Relaxed structures: Pm-3m NdZn(110) on Fm-3m Pd(111)

6 cells of NdZn(110) on 17 of Pd(111), with [001] along [2-31]; the film is strained by +1.1% and −2.3% in the plane and +0.7% along its normal. The learned potential PET-MAD placed the film on the substrate, for up to three pairs of terminations. DFT then relaxed up to 6 Å on each side of the interface, with the rest of the substrate held and the rest of the film rigid, and the same atoms of each slab alone.

The interface (30 Nd, 102 Pd and 30 Zn atoms), relaxed in r2SCAN+rVV10:
162
Lattice="-1.3779 7.1597 0 -15.1566 -2.3866 0 0 0 38.4" pbc="T T F"
Pd -13.776 -1.591 6.969
Pd -11.02 -1.592 6.969
Pd -15.154 0.795 6.969
Pd -12.398 0.795 6.969
Pd -9.642 0.795 6.969
Pd -6.887 0.795 6.969
Pd -4.131 0.795 6.969
Pd -1.375 0.795 6.969
Pd -13.776 3.182 6.969
Pd -11.02 3.182 6.969
Pd -8.265 3.182 6.969
Pd -5.509 3.182 6.969
Pd -2.753 3.182 6.969
Pd -9.642 5.568 6.969
Pd -6.887 5.568 6.969
Pd -4.131 5.568 6.969
Pd -1.375 5.568 6.969
Pd -15.156 -0.799 9.225
Pd -12.4 -0.799 9.225
Pd -9.644 -0.799 9.225
Pd -6.888 -0.799 9.225
Pd -13.778 1.588 9.225
Pd -11.022 1.588 9.225
Pd -8.266 1.588 9.225
Pd -5.511 1.588 9.225
Pd -2.755 1.588 9.225
Pd -15.156 3.975 9.225
Pd -12.4 3.974 9.225
Pd -9.644 3.974 9.225
Pd -6.888 3.975 9.225
Pd -4.133 3.975 9.225
Pd -1.377 3.974 9.225
Pd -5.511 6.361 9.225
Pd -2.755 6.361 9.225
Pd -13.779 0 11.452
Pd -11.023 0 11.452
Pd -8.267 0 11.452
Pd -5.511 0 11.452
Pd -2.756 0 11.452
Pd 0 0 11.452
Pd -15.157 2.387 11.452
Pd -12.401 2.387 11.452
Pd -9.645 2.387 11.452
Pd -6.889 2.387 11.452
Pd -4.134 2.387 11.452
Pd -1.378 2.387 11.452
Pd -13.779 4.773 11.452
Pd -11.023 4.773 11.452
Pd -8.267 4.773 11.452
Pd -5.512 4.773 11.452
Pd -2.756 4.773 11.452
Pd -13.766 -1.562 13.676
Pd -11.015 -1.571 13.682
Pd -15.133 0.822 13.691
Pd -12.388 0.832 13.694
Pd -9.632 0.819 13.709
Pd -6.873 0.841 13.671
Pd -4.112 0.82 13.711
Pd -1.369 0.825 13.693
Pd -13.775 3.203 13.688
Pd -11.021 3.193 13.686
Pd -8.254 3.204 13.671
Pd -5.485 3.201 13.67
Pd -2.741 3.2 13.691
Pd -9.635 5.591 13.665
Pd -6.865 5.608 13.663
Pd -4.129 5.596 13.693
Pd -1.376 5.597 13.679
Pd -6.836 4.019 15.85
Pd -15.145 -0.76 15.938
Pd -9.644 -0.796 15.936
Pd -12.398 -0.709 15.908
Pd -6.881 -0.694 15.853
Pd -15.167 4.021 15.907
Pd -12.4 4 15.93
Pd -9.677 3.975 15.874
Pd -4.147 4.024 15.926
Pd -1.347 4.01 15.903
Pd -2.769 6.425 15.931
Pd -13.761 1.64 15.982
Pd -11.002 1.611 15.992
Pd -8.253 1.636 15.963
Pd -5.494 1.639 15.955
Pd -2.744 1.649 15.989
Pd -5.516 6.42 15.995
Pd -8.248 4.824 17.881
Pd -2.734 4.737 18.073
Pd -13.766 4.886 18.075
Pd -8.285 -0.071 18.23
Pd -15.121 2.487 18.224
Pd -1.39 7.148 18.219
Pd -13.802 0.041 18.291
Pd -10.965 0.018 18.282
Pd -5.602 0.114 18.28
Pd -2.788 0.079 18.324
Pd -12.376 2.389 18.332
Pd -9.562 2.393 18.272
Pd -1.319 2.431 18.275
Pd -6.858 2.538 18.251
Pd -4.189 2.483 18.267
Pd -11 4.708 18.297
Pd -5.522 4.93 18.348
Zn -9.798 -1.079 20.349
Zn -4.461 -0.534 20.339
Zn -10.767 3.023 20.319
Zn -14.924 -1.24 20.351
Zn -15.45 1.314 20.351
Zn -5.458 3.452 20.35
Nd -8.297 4.841 20.438
Nd -7.733 1.271 20.496
Nd -13.755 3.944 20.481
Nd -2.896 5.662 20.472
Nd -12.409 0.491 20.618
Nd -2.79 1.96 20.585
Nd -15.197 0.013 23.125
Nd -5.151 1.541 23.088
Nd -10.898 4.415 23.055
Nd -5.715 5.136 23.065
Zn -12.334 -1.383 23.247
Zn -7.26 -0.654 23.239
Zn -2.226 0.209 23.245
Nd -10.1 0.819 23.151
Zn -7.983 3.058 23.242
Nd -15.891 3.569 23.193
Zn -2.931 3.751 23.242
Zn -13.008 2.21 23.254
Zn -14.858 -1.788 25.768
Zn -9.806 -0.993 25.768
Zn -4.754 -0.197 25.768
Nd -12.676 0.399 25.768
Nd -7.624 1.195 25.768
Zn -15.547 1.792 25.768
Nd -2.572 1.99 25.768
Zn -10.495 2.587 25.768
Zn -5.443 3.382 25.768
Nd -13.365 3.979 25.768
Nd -8.313 4.775 25.768
Nd -3.261 5.57 25.768
Nd -15.206 -0.007 28.353
Nd -10.153 0.789 28.353
Nd -5.101 1.584 28.353
Nd -15.895 3.573 28.353
Nd -10.842 4.368 28.353
Nd -5.79 5.164 28.353
Zn -12.333 -1.393 28.719
Zn -7.28 -0.598 28.719
Zn -2.228 0.198 28.719
Zn -13.022 2.187 28.719
Zn -7.969 2.982 28.719
Zn -2.917 3.778 28.719
Zn -14.868 -1.786 30.899
Zn -9.816 -0.99 30.899
Zn -4.764 -0.195 30.899
Zn -15.557 1.794 30.899
Zn -10.505 2.59 30.899
Zn -5.453 3.385 30.899
Nd -12.687 0.404 31.266
Nd -7.635 1.199 31.266
Nd -2.582 1.994 31.266
Nd -13.376 3.983 31.266
Nd -8.324 4.779 31.266
Nd -3.271 5.574 31.266

The strained slab of Pm-3m NdZn(110) alone (30 Nd and 30 Zn atoms), relaxed in r2SCAN+rVV10:
60
Lattice="-1.3779 7.1597 0 -15.1566 -2.3866 0 0 0 25.6" pbc="T T F"
Nd -7.637 1.054 7.725
Nd -3.235 5.428 7.75
Zn -14.912 -1.807 7.775
Zn -9.799 -1.182 7.761
Zn -4.744 -0.379 7.795
Nd -12.656 0.248 7.752
Zn -15.514 1.527 7.774
Nd -2.612 1.858 7.752
Zn -10.528 2.495 7.791
Zn -5.464 3.28 7.766
Nd -13.413 3.838 7.755
Nd -8.321 4.632 7.763
Zn -12.345 -1.529 10.249
Zn -7.286 -0.725 10.225
Zn -2.239 0.064 10.22
Nd -10.159 0.647 10.24
Nd -5.105 1.464 10.243
Zn -13.026 2.038 10.223
Zn -7.982 2.833 10.228
Nd -15.897 3.446 10.235
Zn -2.921 3.646 10.246
Nd -15.215 -0.138 10.315
Nd -10.854 4.24 10.281
Nd -5.793 5.027 10.279
Zn -14.866 -1.928 12.828
Zn -9.814 -1.132 12.828
Zn -4.762 -0.337 12.828
Nd -12.684 0.26 12.828
Nd -7.632 1.056 12.828
Zn -15.555 1.652 12.828
Nd -2.58 1.851 12.828
Zn -10.503 2.448 12.828
Zn -5.45 3.243 12.828
Nd -13.373 3.84 12.828
Nd -8.321 4.635 12.828
Nd -3.269 5.431 12.828
Nd -15.214 -0.146 15.413
Nd -10.161 0.649 15.413
Nd -5.109 1.445 15.413
Nd -15.903 3.434 15.413
Nd -10.85 4.229 15.413
Nd -5.798 5.024 15.413
Zn -12.341 -1.532 15.779
Zn -7.288 -0.737 15.779
Zn -2.236 0.059 15.779
Zn -13.03 2.047 15.779
Zn -7.977 2.843 15.779
Zn -2.925 3.639 15.779
Zn -14.876 -1.925 17.959
Zn -9.824 -1.13 17.959
Zn -4.772 -0.334 17.959
Zn -15.565 1.655 17.959
Zn -10.513 2.45 17.959
Zn -5.461 3.246 17.959
Nd -12.695 0.264 18.326
Nd -7.643 1.06 18.326
Nd -2.59 1.855 18.326
Nd -13.384 3.844 18.326
Nd -8.332 4.639 18.326
Nd -3.279 5.435 18.326
